Relaxed point defects in Lu6PtCl10 (P-1)

Each is one defect in a periodic cell, named by the atoms that it adds and removes. Nearby atoms may have rearranged, and its site needn't be the most stable one. Unless it was free, the lattice is the bulk crystal's, which may come from another functional.

Lu in place of one Cl atom (Cl29Lu19Pt3, charge -2, atomic moments summing to 1 μB), relaxed in r2SCAN+rVV10:
51
Lattice="-3.511 4.8981 7.8649 -5.818 3.2913 -7.8603 -11.216 -8.2129 -0.0141" pbc="T T T"
Lu -15.016 -4.165 -6.446
Cl -12.222 -0.552 -6.387
Lu -6.89 2.316 -5.836
Cl -12.539 -3.97 -5.125
Cl -4.753 2.575 -4.248
Cl -7.907 0.907 -3.849
Cl -14.674 0.718 -3.523
Cl -10.937 -0.832 -3.006
Cl -17.907 -1.11 -2.684
Cl -14.941 -3.026 -2.362
Cl -11.305 -4.759 -2.131
Lu -6.03 1.075 -2.09
Lu -12.421 1.139 -1.99
Cl -7.988 -3.335 -1.929
Lu -12.526 -2.479 -1.398
Lu -15.539 -0.716 -1.359
Cl -7.056 3.656 -1.44
Cl -13.77 3.499 -1.322
Lu -9.333 -1.302 -0.791
Lu -8.328 6.017 -0.792
Lu -5.962 -2.348 -0.669
Cl -3.59 1.748 -0.717
Cl -16.842 1.586 -0.594
Cl -10.407 2.305 -0.586
Pt -11.227 -8.059 -0.096
Pt -13.34 -0.28 0.039
Pt -7.062 -0.056 0.02
Lu -12.285 -5.59 0.376
Cl -17.094 -1.705 0.703
Cl -3.479 -1.659 0.657
Lu -7.986 2.312 0.713
Lu -14.476 2.056 0.852
Cl -9.079 4.757 1.418
Lu -11.235 -2.569 1.546
Lu -4.986 0.605 1.478
Lu -11.28 0.697 1.456
Cl -10.173 -5.047 2.107
Lu -14.6 -1.392 2.063
Cl -5.831 2.997 2.088
Lu -8.232 -0.969 2.216
Cl -13.625 -3.851 2.322
Cl -12.534 2.847 2.363
Cl -2.574 1.071 2.728
Cl -9.205 1.467 3.026
Cl -12.321 -1.024 3.625
Cl -5.827 -0.684 3.71
Cl -16.128 -2.488 4.128
Cl -8.006 3.829 5.127
Lu -13.778 -2.233 5.549
Cl -4.608 2.06 5.626
Lu -5.612 4.352 6.353

Lu in place of one Cl atom (Cl29Lu19Pt3, charge +3, atomic moments summing to 0.6 μB), loosely relaxed in r2SCAN+rVV10:
51
Lattice="-3.511 4.8981 7.8649 -5.818 3.2913 -7.8603 -11.216 -8.2129 -0.0141" pbc="T T T"
Pt -16.995 -4.864 -7.811
Cl -12.388 -0.564 -6.594
Lu -15.017 -4.223 -6.231
Lu -6.883 2.037 -5.811
Cl -12.319 -3.901 -4.987
Cl -8.347 4.179 -4.971
Cl -4.722 2.333 -4.204
Cl -7.958 0.829 -3.648
Cl -11.111 -0.603 -3.476
Cl -14.767 0.843 -3.525
Cl -15.044 -2.868 -2.803
Cl -17.982 -1.05 -2.71
Cl -8.202 -2.969 -2.179
Lu -12.664 -2.222 -2.202
Lu -12.52 1.287 -2.094
Lu -5.908 1.174 -2.008
Lu -9.088 -0.577 -1.518
Lu -15.606 -0.692 -1.409
Cl -13.791 3.519 -1.335
Cl -6.85 3.669 -1.24
Cl -11.532 -4.263 -1.059
Cl -10.225 2.013 -0.928
Lu -6.024 -2.365 -0.841
Lu -8.316 5.955 -0.827
Cl -16.897 1.573 -0.552
Cl -3.532 1.706 -0.59
Pt -13.205 -0.458 -0.119
Pt -7.021 -0.026 0.029
Cl -3.466 -1.731 0.62
Cl -16.973 -1.697 0.76
Lu -14.458 2.053 0.784
Lu -12.423 -6.031 0.916
Lu -7.745 2.391 0.955
Lu -11.489 -2.47 1.085
Lu -11.167 0.756 1.266
Cl -9.256 4.572 1.313
Lu -4.883 0.463 1.528
Cl -10.24 -4.816 1.962
Cl -13.628 -3.843 2.011
Lu -14.586 -1.362 2.026
Lu -8.141 -1.087 2.11
Cl -12.458 2.836 2.169
Cl -5.623 2.893 2.268
Cl -9.17 1.278 3.01
Cl -12.4 -1.071 3.611
Cl -5.922 -0.589 3.7
Cl -15.8 -2.21 4.345
Cl -7.995 3.878 5.148
Cl -4.579 2.05 5.629
Lu -13.558 -2.134 5.862
Lu -5.533 4.347 6.351

Lu in place of one Cl atom (Cl29Lu19Pt3, charge +1, atomic moments summing to 0.5 μB), loosely relaxed in r2SCAN+rVV10:
51
Lattice="-3.511 4.8981 7.8649 -5.818 3.2913 -7.8603 -11.216 -8.2129 -0.0141" pbc="T T T"
Pt -16.987 -4.87 -7.805
Cl -12.38 -0.605 -6.555
Lu -15.022 -4.189 -6.237
Lu -6.854 2.045 -5.786
Cl -12.343 -3.929 -5.007
Cl -4.661 2.366 -4.203
Cl -7.908 0.847 -3.689
Cl -14.739 0.86 -3.509
Cl -10.995 -0.454 -3.439
Cl -14.937 -2.821 -2.852
Cl -17.977 -0.993 -2.718
Lu -12.495 -2.152 -2.224
Cl -10.315 5.323 -2.216
Cl -8.185 -3.014 -2.141
Lu -5.924 1.105 -2.031
Lu -12.46 1.328 -2.045
Lu -15.555 -0.691 -1.453
Cl -13.799 3.535 -1.328
Cl -6.9 3.651 -1.329
Cl -11.798 -4.51 -1.23
Lu -9.283 -0.741 -1.186
Lu -6.061 -2.355 -0.813
Lu -8.243 5.971 -0.774
Cl -10.253 2.065 -0.721
Cl -16.905 1.575 -0.571
Cl -3.504 1.675 -0.622
Pt -13.225 -0.417 -0.131
Pt -7.015 -0.06 0.034
Cl -16.958 -1.725 0.697
Cl -3.433 -1.737 0.654
Lu -11.384 -2.532 0.795
Lu -14.483 2.044 0.767
Lu -12.456 -6.051 0.889
Lu -7.815 2.312 0.855
Cl -9.131 4.618 1.385
Lu -4.907 0.486 1.494
Lu -11.283 0.653 1.471
Cl -10.2 -4.844 1.851
Cl -13.518 -3.801 2.008
Lu -14.555 -1.375 1.989
Lu -8.229 -1.077 2.114
Cl -12.512 2.878 2.169
Cl -5.673 2.915 2.198
Cl -2.529 0.912 2.88
Cl -9.193 1.318 3.032
Cl -12.599 -0.769 3.726
Cl -5.96 -0.514 3.711
Cl -15.793 -2.343 4.289
Cl -7.945 3.831 5.144
Lu -13.606 -2.095 5.872
Lu -5.517 4.297 6.375

Lu in place of one Cl atom (Cl29Lu19Pt3, charge -1, atomic moments summing to 0.5 μB), loosely relaxed in r2SCAN+rVV10:
51
Lattice="-3.511 4.8981 7.8649 -5.818 3.2913 -7.8603 -11.216 -8.2129 -0.0141" pbc="T T T"
Lu -15.022 -4.142 -6.379
Cl -12.249 -0.574 -6.411
Lu -6.877 2.263 -5.808
Cl -12.495 -3.973 -5.127
Cl -4.734 2.543 -4.216
Cl -7.936 0.912 -3.813
Cl -14.659 0.744 -3.524
Cl -10.968 -0.793 -3.085
Cl -17.937 -1.06 -2.702
Cl -14.903 -3.004 -2.373
Cl -11.741 -4.881 -2.05
Lu -6.032 1.065 -2.088
Lu -12.396 1.193 -2
Cl -8.044 -3.326 -1.941
Lu -12.461 -2.396 -1.525
Lu -15.512 -0.696 -1.384
Cl -7.014 3.653 -1.421
Cl -13.774 3.511 -1.335
Lu -9.339 -1.245 -0.833
Lu -8.287 6.007 -0.765
Lu -5.988 -2.362 -0.683
Cl -3.584 1.706 -0.708
Cl -16.856 1.573 -0.585
Cl -10.385 2.357 -0.604
Pt -11.214 -8.082 -0.034
Pt -13.274 -0.295 0.023
Pt -7.076 -0.065 0.018
Lu -12.34 -5.727 0.504
Cl -17.037 -1.725 0.678
Cl -3.477 -1.674 0.661
Lu -7.948 2.318 0.73
Lu -14.467 2.059 0.823
Lu -11.231 0.775 1.43
Cl -9.04 4.744 1.449
Lu -11.282 -2.488 1.509
Lu -4.978 0.579 1.47
Lu -14.619 -1.375 2.023
Cl -13.641 -3.85 2.111
Cl -5.8 2.971 2.096
Cl -10.25 -5.034 2.154
Lu -8.253 -0.949 2.214
Cl -12.555 2.855 2.363
Cl -2.544 1.078 2.71
Cl -9.184 1.491 3.037
Cl -12.456 -0.999 3.662
Cl -5.832 -0.667 3.699
Cl -15.966 -2.632 4.128
Cl -7.988 3.825 5.16
Cl -4.523 2.06 5.598
Lu -13.723 -2.172 5.694
Lu -5.574 4.3 6.37

Lu in place of one Cl atom (Cl29Lu19Pt3, charge -3, atomic moments summing to 0.5 μB), relaxed in r2SCAN+rVV10:
51
Lattice="-3.511 4.8981 7.8649 -5.818 3.2913 -7.8603 -11.216 -8.2129 -0.0141" pbc="T T T"
Lu -15.019 -4.139 -6.451
Cl -12.193 -0.565 -6.378
Lu -6.881 2.329 -5.841
Cl -12.531 -3.978 -5.117
Cl -4.747 2.576 -4.243
Cl -7.887 0.898 -3.861
Cl -14.689 0.742 -3.507
Cl -10.971 -0.87 -3.017
Cl -17.9 -1.092 -2.662
Cl -14.959 -2.986 -2.389
Cl -11.275 -4.744 -2.139
Lu -6.017 1.069 -2.092
Cl -7.947 -3.33 -1.999
Lu -12.419 1.121 -1.993
Lu -12.545 -2.496 -1.381
Cl -7.071 3.663 -1.447
Lu -15.531 -0.692 -1.327
Cl -13.757 3.503 -1.313
Lu -9.338 -1.355 -0.775
Lu -8.332 6.041 -0.786
Lu -5.971 -2.36 -0.664
Cl -3.598 1.739 -0.709
Cl -16.817 1.607 -0.565
Cl -10.416 2.357 -0.612
Pt -11.231 -8.036 -0.098
Pt -13.316 -0.282 0.05
Pt -7.062 -0.065 -0.002
Lu -12.26 -5.535 0.367
Cl -17.103 -1.701 0.702
Cl -3.474 -1.669 0.659
Lu -8.001 2.288 0.702
Lu -14.458 2.043 0.867
Lu -11.253 0.734 1.433
Cl -9.068 4.762 1.419
Lu -5.006 0.583 1.485
Lu -11.211 -2.532 1.567
Lu -14.566 -1.425 2.074
Cl -5.834 2.993 2.072
Cl -10.192 -5.084 2.165
Lu -8.284 -1.004 2.173
Cl -13.625 -3.891 2.348
Cl -12.517 2.878 2.365
Cl -2.606 1.022 2.772
Cl -9.199 1.505 3.013
Cl -12.308 -1.049 3.64
Cl -5.823 -0.722 3.704
Cl -16.187 -2.48 4.114
Cl -7.998 3.82 5.127
Lu -13.838 -2.245 5.496
Cl -4.615 2.077 5.616
Lu -5.62 4.369 6.36

Pt in place of one Lu atom (Cl30Lu17Pt4, charge +1, atomic moments summing to 1.2 μB), loosely relaxed in r2SCAN+rVV10:
51
Lattice="-3.511 4.8981 7.8649 -5.818 3.2913 -7.8603 -11.216 -8.2129 -0.0141" pbc="T T T"
Pt -5.858 3.209 -7.547
Lu -14.982 -4.235 -6.08
Lu -6.613 1.959 -5.19
Cl -12.531 -3.817 -4.948
Cl -9.102 1.331 -4.416
Cl -4.369 2.458 -4.002
Cl -11.256 -0.953 -2.835
Pt -6.108 0.354 -2.66
Cl -18.176 -1.007 -2.631
Lu -8.639 -0.165 -2.327
Cl -14.729 -2.889 -2.208
Cl -8.162 -2.739 -2.177
Lu -12.638 1.272 -2.008
Cl -10.301 5.157 -2.041
Lu -5.728 -2.132 -1.465
Lu -15.691 -0.581 -1.5
Cl -11.387 -4.665 -1.206
Cl -7.049 3.669 -1.224
Lu -12.631 -2.22 -0.801
Cl -10.145 1.703 -0.737
Lu -8.307 5.912 -0.599
Cl -3.289 1.54 -0.457
Cl -17.165 1.711 -0.515
Pt -6.759 0.089 -0.144
Pt -13.679 0.045 0.031
Cl -3.673 -1.898 0.268
Cl -17.133 -1.665 0.764
Cl -10.322 -1.743 0.787
Lu -7.819 2.298 0.795
Lu -14.701 2.304 0.875
Lu -12.285 -6.016 1.015
Cl -6.697 -3.382 1.017
Cl -13.554 -3.603 1.367
Lu -4.615 0.309 1.551
Lu -11.655 0.581 1.554
Cl -9.135 4.485 1.567
Lu -7.983 -1.24 1.833
Cl -5.551 2.707 1.961
Lu -14.716 -1.223 2.064
Cl -10.149 -5.201 2.331
Cl -12.552 2.95 2.26
Cl -9.209 1.018 2.737
Cl -2.421 1.124 3.021
Cl -6.157 -0.5 3.596
Cl -12.636 -0.839 3.762
Cl -8.897 -2.487 4.161
Cl -15.723 -2.533 4.328
Cl -7.366 3.299 4.693
Lu -13.707 -2.1 6.039
Cl -8.247 0.258 6.391
Lu -5.521 4.19 6.426

Pt in place of one Lu atom (Cl30Lu17Pt4, charge +3), relaxed in r2SCAN+rVV10:
51
Lattice="-3.511 4.8981 7.8649 -5.818 3.2913 -7.8603 -11.216 -8.2129 -0.0141" pbc="T T T"
Pt -5.881 3.223 -7.544
Lu -14.959 -4.152 -5.977
Lu -6.602 1.887 -5.146
Cl -12.512 -3.81 -4.905
Cl -8.134 4.336 -4.877
Cl -9.178 1.326 -4.685
Cl -4.409 2.526 -3.96
Cl -14.648 0.799 -3.629
Cl -11.45 -1.008 -2.915
Lu -8.784 -0.472 -2.843
Pt -6.334 0.293 -2.653
Cl -18.206 -0.926 -2.562
Cl -8.23 -2.908 -2.055
Cl -14.76 -2.824 -2.143
Cl -10.252 5.272 -2.144
Lu -12.543 1.304 -1.919
Lu -5.776 -2.224 -1.622
Lu -15.689 -0.513 -1.43
Cl -6.994 3.803 -1.265
Cl -11.399 -4.654 -1.194
Cl -9.828 1.404 -0.991
Lu -12.646 -2.217 -0.756
Lu -8.338 5.981 -0.591
Cl -3.31 1.502 -0.465
Cl -17.157 1.766 -0.427
Pt -6.735 0.014 -0.088
Cl -3.789 -1.823 0.085
Pt -13.641 0.084 0.11
Lu -7.706 2.339 0.691
Cl -17.197 -1.562 0.814
Cl -10.279 -1.759 0.865
Lu -12.283 -6.021 0.962
Lu -14.653 2.356 0.97
Cl -6.633 -3.359 1.092
Cl -13.553 -3.632 1.379
Cl -9.141 4.475 1.483
Lu -4.621 0.29 1.615
Lu -11.611 0.491 1.688
Cl -5.496 2.717 1.949
Lu -7.954 -1.284 1.957
Lu -14.737 -1.232 2.095
Cl -10.247 -5.2 2.395
Cl -9.131 1.079 2.648
Cl -12.495 2.91 2.567
Cl -6.16 -0.416 3.689
Cl -12.612 -0.872 3.803
Cl -15.707 -2.457 4.357
Cl -7.434 3.391 4.585
Lu -13.654 -2.005 6.046
Lu -5.589 4.225 6.295
Cl -8.283 0.226 6.399

Pt in place of one Lu atom (Cl30Lu17Pt4, charge -1), relaxed in r2SCAN+rVV10:
51
Lattice="-3.511 4.8981 7.8649 -5.818 3.2913 -7.8603 -11.216 -8.2129 -0.0141" pbc="T T T"
Pt -5.85 3.189 -7.472
Lu -15.005 -4.283 -6.06
Cl -15.99 -1.937 -5.476
Lu -6.43 1.747 -5.243
Cl -12.549 -3.806 -4.886
Cl -8.875 1.572 -4.205
Cl -4.225 2.358 -3.98
Cl -14.674 0.838 -3.615
Lu -8.336 -0.583 -2.903
Pt -5.872 0.205 -2.769
Cl -11.127 -0.898 -2.663
Cl -18.132 -0.953 -2.631
Cl -7.765 -3.129 -2.543
Cl -14.672 -2.87 -2.149
Lu -12.586 1.294 -1.939
Cl -10.311 5.158 -1.913
Lu -15.669 -0.566 -1.475
Cl -7.15 3.662 -1.505
Lu -5.663 -2.151 -1.341
Cl -13.895 3.577 -1.321
Cl -11.347 -4.61 -1.123
Lu -12.584 -2.182 -0.692
Cl -3.294 1.689 -0.579
Lu -8.23 5.926 -0.596
Cl -17.165 1.72 -0.477
Pt -6.967 -0.008 -0.399
Cl -10.511 2.07 -0.414
Pt -13.684 0.071 0.097
Lu -7.975 2.175 0.414
Cl -3.73 -1.777 0.463
Cl -17.029 -1.732 0.734
Lu -14.789 2.28 0.899
Cl -6.796 -3.437 0.978
Lu -12.37 -6.052 1.089
Cl -10.499 -1.837 1.093
Lu -4.781 0.578 1.296
Cl -13.591 -3.558 1.392
Cl -8.956 4.4 1.52
Lu -8.044 -1.224 1.685
Lu -11.675 0.615 1.657
Cl -5.859 2.852 1.76
Lu -14.75 -1.221 2.119
Cl -12.66 3.042 2.418
Cl -9.131 1.025 2.631
Cl -2.884 1.543 2.921
Cl -6.105 -0.608 3.387
Cl -12.715 -0.853 3.816
Cl -15.724 -2.581 4.372
Cl -7.267 3.167 4.799
Lu -13.773 -2.118 6.149
Lu -5.514 4.2 6.573

Pt in place of one Lu atom (Cl30Lu17Pt4, charge -3), relaxed in r2SCAN+rVV10:
51
Lattice="-3.511 4.8981 7.8649 -5.818 3.2913 -7.8603 -11.216 -8.2129 -0.0141" pbc="T T T"
Pt -5.823 3.227 -7.456
Cl -12.718 -0.462 -6.218
Lu -15.039 -4.157 -6.023
Lu -6.444 1.767 -5.199
Cl -12.527 -3.838 -4.855
Cl -8.936 1.493 -4.251
Cl -4.158 2.476 -4.011
Lu -8.367 -0.61 -2.755
Pt -5.962 0.333 -2.818
Cl -11.19 -0.921 -2.67
Cl -18.126 -0.934 -2.602
Cl -14.678 -2.839 -2.138
Lu -12.614 1.294 -1.939
Cl -10.22 5.16 -1.891
Lu -5.569 -2.109 -1.632
Cl -7.062 3.783 -1.582
Lu -15.679 -0.536 -1.426
Cl -13.943 3.565 -1.284
Cl -11.384 -4.593 -1.154
Lu -12.584 -2.166 -0.66
Cl -3.297 1.648 -0.638
Cl -17.148 1.761 -0.464
Lu -8.194 5.951 -0.517
Pt -6.993 -0.146 -0.4
Cl -10.554 2.123 -0.424
Pt -13.672 0.078 0.126
Lu -7.924 2.201 0.279
Cl -3.677 -1.849 0.352
Cl -17.011 -1.716 0.751
Lu -14.759 2.309 0.95
Lu -12.458 -6.073 1.078
Cl -10.54 -1.865 1.128
Lu -4.93 0.488 1.158
Cl -13.63 -3.573 1.39
Lu -8.006 -1.344 1.597
Cl -5.778 2.907 1.618
Cl -8.884 4.435 1.57
Lu -11.636 0.632 1.669
Lu -14.752 -1.207 2.138
Cl -10.319 -5.168 2.435
Cl -12.649 3.039 2.429
Cl -9.097 1.006 2.539
Cl -2.955 1.463 2.864
Cl -6.175 -0.592 3.406
Cl -12.7 -0.908 3.815
Cl -8.973 -2.397 4.348
Cl -15.673 -2.572 4.387
Cl -7.047 3.237 4.68
Cl -11.201 1.692 5.153
Lu -13.744 -2.094 6.174
Lu -5.47 4.185 6.591

Pt in place of one Lu atom (Cl30Lu17Pt4, charge +2, atomic moments summing to 0.6 μB), loosely relaxed in r2SCAN+rVV10:
51
Lattice="-3.511 4.8981 7.8649 -5.818 3.2913 -7.8603 -11.216 -8.2129 -0.0141" pbc="T T T"
Pt -5.883 3.218 -7.532
Lu -14.99 -4.175 -6.05
Lu -6.595 1.977 -5.184
Cl -12.541 -3.778 -4.918
Cl -9.158 1.351 -4.67
Cl -4.374 2.529 -3.993
Cl -14.617 0.811 -3.632
Cl -11.424 -1.029 -2.894
Lu -8.751 -0.468 -2.862
Pt -6.297 0.254 -2.72
Cl -18.147 -0.936 -2.594
Cl -8.215 -2.921 -2.091
Cl -14.742 -2.819 -2.13
Cl -10.307 5.188 -2.062
Lu -12.514 1.292 -1.921
Lu -5.765 -2.225 -1.62
Lu -15.663 -0.497 -1.44
Cl -6.955 3.738 -1.282
Cl -11.412 -4.644 -1.152
Cl -9.809 1.391 -1.02
Lu -12.646 -2.209 -0.722
Lu -8.299 5.94 -0.632
Cl -3.35 1.53 -0.468
Cl -17.148 1.757 -0.458
Pt -6.743 0.028 -0.157
Cl -3.796 -1.849 0.115
Pt -13.627 0.097 0.119
Lu -7.719 2.331 0.689
Cl -17.125 -1.605 0.784
Cl -10.296 -1.756 0.907
Lu -12.339 -6.007 1.039
Lu -14.663 2.35 0.951
Cl -6.657 -3.363 1.058
Cl -13.6 -3.581 1.405
Cl -9.126 4.441 1.461
Lu -4.637 0.304 1.566
Lu -11.648 0.489 1.745
Lu -7.944 -1.255 1.912
Cl -5.53 2.725 1.957
Lu -14.755 -1.192 2.116
Cl -10.22 -5.186 2.375
Cl -12.52 2.933 2.561
Cl -9.141 1.08 2.658
Cl -2.445 1.134 3.041
Cl -6.146 -0.441 3.652
Cl -12.648 -0.871 3.836
Cl -15.729 -2.475 4.37
Cl -7.404 3.409 4.623
Lu -13.709 -2.065 6.092
Cl -8.232 0.229 6.402
Lu -5.54 4.214 6.387

Pt in place of one Lu atom (Cl30Lu17Pt4, charge -2, atomic moments summing to 0.7 μB), loosely relaxed in r2SCAN+rVV10:
51
Lattice="-3.511 4.8981 7.8649 -5.818 3.2913 -7.8603 -11.216 -8.2129 -0.0141" pbc="T T T"
Pt -5.847 3.201 -7.465
Lu -15.01 -4.254 -6.066
Cl -16.012 -1.913 -5.488
Lu -6.448 1.768 -5.199
Cl -12.534 -3.796 -4.901
Cl -8.906 1.542 -4.167
Cl -4.197 2.413 -3.997
Lu -8.336 -0.58 -2.786
Pt -5.888 0.2 -2.794
Cl -11.155 -0.93 -2.699
Cl -18.136 -0.955 -2.627
Cl -7.777 -3.16 -2.504
Cl -14.693 -2.869 -2.156
Lu -12.589 1.271 -1.962
Cl -10.272 5.172 -1.92
Lu -15.672 -0.552 -1.471
Cl -7.102 3.726 -1.507
Lu -5.644 -2.169 -1.353
Cl -13.872 3.554 -1.319
Cl -11.368 -4.61 -1.152
Lu -12.596 -2.189 -0.706
Cl -3.294 1.681 -0.598
Lu -8.229 5.937 -0.561
Cl -17.152 1.725 -0.497
Pt -6.971 -0.023 -0.38
Cl -10.534 2.11 -0.442
Pt -13.678 0.057 0.088
Lu -7.976 2.221 0.392
Cl -3.692 -1.798 0.476
Cl -17.027 -1.715 0.739
Lu -14.745 2.289 0.893
Lu -12.396 -6.06 1.086
Cl -6.771 -3.525 1.105
Cl -10.501 -1.851 1.067
Lu -4.872 0.57 1.233
Cl -13.602 -3.566 1.387
Lu -8.024 -1.238 1.641
Lu -11.647 0.611 1.616
Cl -8.957 4.437 1.56
Cl -5.844 2.905 1.755
Lu -14.749 -1.213 2.117
Cl -12.635 3.008 2.414
Cl -9.152 1.024 2.627
Cl -2.907 1.492 2.887
Cl -6.136 -0.588 3.405
Cl -12.709 -0.862 3.802
Cl -8.881 -2.457 4.25
Cl -15.715 -2.583 4.373
Cl -7.22 3.152 4.806
Lu -13.77 -2.116 6.153
Lu -5.517 4.193 6.598

Pt in place of one Lu atom (Cl30Lu17Pt4, charge -4, atomic moments summing to 0.6 μB), loosely relaxed in r2SCAN+rVV10:
51
Lattice="-3.511 4.8981 7.8649 -5.818 3.2913 -7.8603 -11.216 -8.2129 -0.0141" pbc="T T T"
Pt -5.812 3.219 -7.475
Cl -12.777 -0.529 -6.078
Lu -15.037 -4.159 -6.045
Lu -6.388 1.689 -5.205
Cl -12.526 -3.841 -4.843
Cl -8.912 1.535 -4.309
Cl -4.145 2.564 -3.997
Pt -5.998 0.333 -2.848
Cl -11.219 -0.889 -2.66
Lu -8.391 -0.55 -2.726
Cl -18.101 -0.933 -2.612
Cl -14.649 -2.824 -2.112
Lu -12.647 1.322 -1.917
Cl -10.21 5.12 -1.886
Lu -5.599 -2.066 -1.714
Cl -7.018 3.795 -1.609
Lu -15.676 -0.54 -1.392
Cl -11.381 -4.586 -1.149
Cl -3.272 1.63 -0.665
Lu -12.565 -2.137 -0.628
Cl -17.149 1.768 -0.464
Lu -8.186 5.934 -0.538
Pt -7.016 -0.214 -0.366
Cl -10.56 2.106 -0.429
Pt -13.68 0.093 0.152
Lu -7.896 2.146 0.23
Cl -3.659 -1.875 0.306
Cl -17.001 -1.727 0.762
Lu -14.773 2.328 0.967
Lu -12.466 -6.099 1.066
Lu -4.925 0.43 1.122
Cl -10.541 -1.828 1.151
Cl -13.607 -3.562 1.408
Cl -8.856 4.39 1.493
Cl -5.755 2.874 1.566
Lu -7.977 -1.359 1.668
Lu -11.646 0.68 1.692
Lu -14.746 -1.196 2.152
Cl -10.33 -5.174 2.419
Cl -12.667 3.092 2.396
Cl -9.109 1.012 2.559
Cl -2.977 1.496 2.851
Cl -6.173 -0.612 3.513
Cl -12.692 -0.909 3.821
Cl -15.675 -2.552 4.38
Cl -9.02 -2.395 4.384
Cl -6.984 3.23 4.656
Cl -11.263 1.728 5.107
Lu -13.743 -2.109 6.171
Cl -8.192 0.287 6.572
Lu -5.462 4.157 6.583

Pt in place of one Cl atom (Cl29Lu18Pt4, charge +1), loosely relaxed in r2SCAN+rVV10:
51
Lattice="-3.511 4.8981 7.8649 -5.818 3.2913 -7.8603 -11.216 -8.2129 -0.0141" pbc="T T T"
Pt -5.823 3.293 -7.817
Cl -12.453 -0.38 -6.464
Lu -15.008 -4.334 -6.289
Lu -6.914 2.06 -5.816
Cl -12.55 -4.014 -5.009
Cl -4.796 2.376 -4.162
Cl -11.579 2.472 -4.199
Cl -8.001 0.861 -3.626
Cl -11.366 -0.919 -3.04
Cl -18.087 -1.04 -2.806
Cl -14.834 -2.933 -2.364
Cl -8.042 -3.005 -2.255
Cl -10.433 5.243 -2.193
Lu -5.921 1.137 -1.999
Lu -12.557 1.285 -2.016
Lu -15.692 -0.653 -1.5
Cl -11.373 -4.62 -1.385
Lu -9.105 -0.703 -1.439
Cl -13.798 3.574 -1.26
Cl -6.899 3.592 -1.236
Lu -12.658 -2.266 -0.994
Lu -5.966 -2.393 -0.857
Lu -8.32 5.935 -0.821
Cl -10.252 1.86 -0.672
Cl -17 1.64 -0.571
Cl -3.557 1.62 -0.64
Pt -6.938 -0.056 0.021
Pt -13.616 -0.044 0.02
Pt -10.41 -1.726 0.647
Cl -17.086 -1.743 0.678
Cl -3.47 -1.742 0.68
Lu -12.216 -5.934 0.874
Lu -7.902 2.292 0.902
Lu -14.602 2.187 0.972
Cl -13.791 -3.72 1.142
Cl -9.21 4.577 1.385
Lu -11.514 0.559 1.539
Lu -4.847 0.516 1.566
Lu -8.038 -1.265 2.01
Lu -14.677 -1.364 2.06
Cl -10.082 -5.215 2.179
Cl -12.515 2.943 2.269
Cl -5.764 2.872 2.26
Cl -2.468 1.03 2.848
Cl -9.184 1.101 2.947
Cl -12.586 -0.934 3.668
Cl -15.802 -2.504 4.242
Cl -8.95 -2.36 4.342
Cl -8.015 3.83 5.112
Lu -13.655 -2.085 5.89
Lu -5.56 4.284 6.389

Pt in place of one Cl atom (Cl29Lu18Pt4, charge -1), loosely relaxed in r2SCAN+rVV10:
51
Lattice="-3.511 4.8981 7.8649 -5.818 3.2913 -7.8603 -11.216 -8.2129 -0.0141" pbc="T T T"
Cl -12.504 -0.398 -6.513
Lu -14.988 -4.288 -6.345
Lu -6.889 2.093 -5.823
Cl -12.57 -3.932 -5.034
Cl -4.704 2.428 -4.218
Cl -11.584 2.503 -4.204
Cl -7.963 0.877 -3.68
Cl -11.325 -0.935 -3.018
Cl -18.095 -1.042 -2.838
Cl -7.969 -2.975 -2.29
Cl -14.804 -2.922 -2.305
Cl -10.418 5.276 -2.219
Lu -5.889 1.186 -2.051
Lu -12.596 1.258 -2.027
Cl -11.467 -4.647 -1.499
Lu -15.688 -0.605 -1.512
Cl -6.961 3.64 -1.352
Lu -9.071 -0.743 -1.349
Cl -13.746 3.656 -1.285
Lu -5.923 -2.287 -0.86
Lu -12.596 -2.228 -0.88
Lu -8.305 5.957 -0.828
Cl -17.075 1.704 -0.651
Cl -3.475 1.694 -0.686
Cl -10.252 1.842 -0.727
Pt -11.212 -8.188 0.004
Pt -13.651 -0.007 -0.006
Pt -6.904 -0.015 -0.014
Pt -10.31 -1.969 0.692
Cl -17.104 -1.734 0.658
Cl -3.446 -1.702 0.666
Lu -12.223 -5.908 0.804
Lu -7.91 2.253 0.829
Lu -14.536 2.254 0.939
Cl -13.747 -3.707 1.242
Lu -11.477 0.383 1.433
Cl -9.185 4.599 1.358
Lu -4.869 0.569 1.498
Lu -14.696 -1.273 2.011
Lu -8.022 -1.247 1.985
Cl -10.109 -5.22 2.194
Cl -12.407 2.871 2.224
Cl -5.787 2.928 2.21
Cl -2.459 1.06 2.804
Cl -9.215 1.12 2.919
Cl -12.598 -0.895 3.664
Cl -15.8 -2.511 4.191
Cl -8.981 -2.369 4.294
Cl -7.948 3.868 5.048
Lu -13.645 -2.074 5.853
Lu -5.543 4.325 6.359
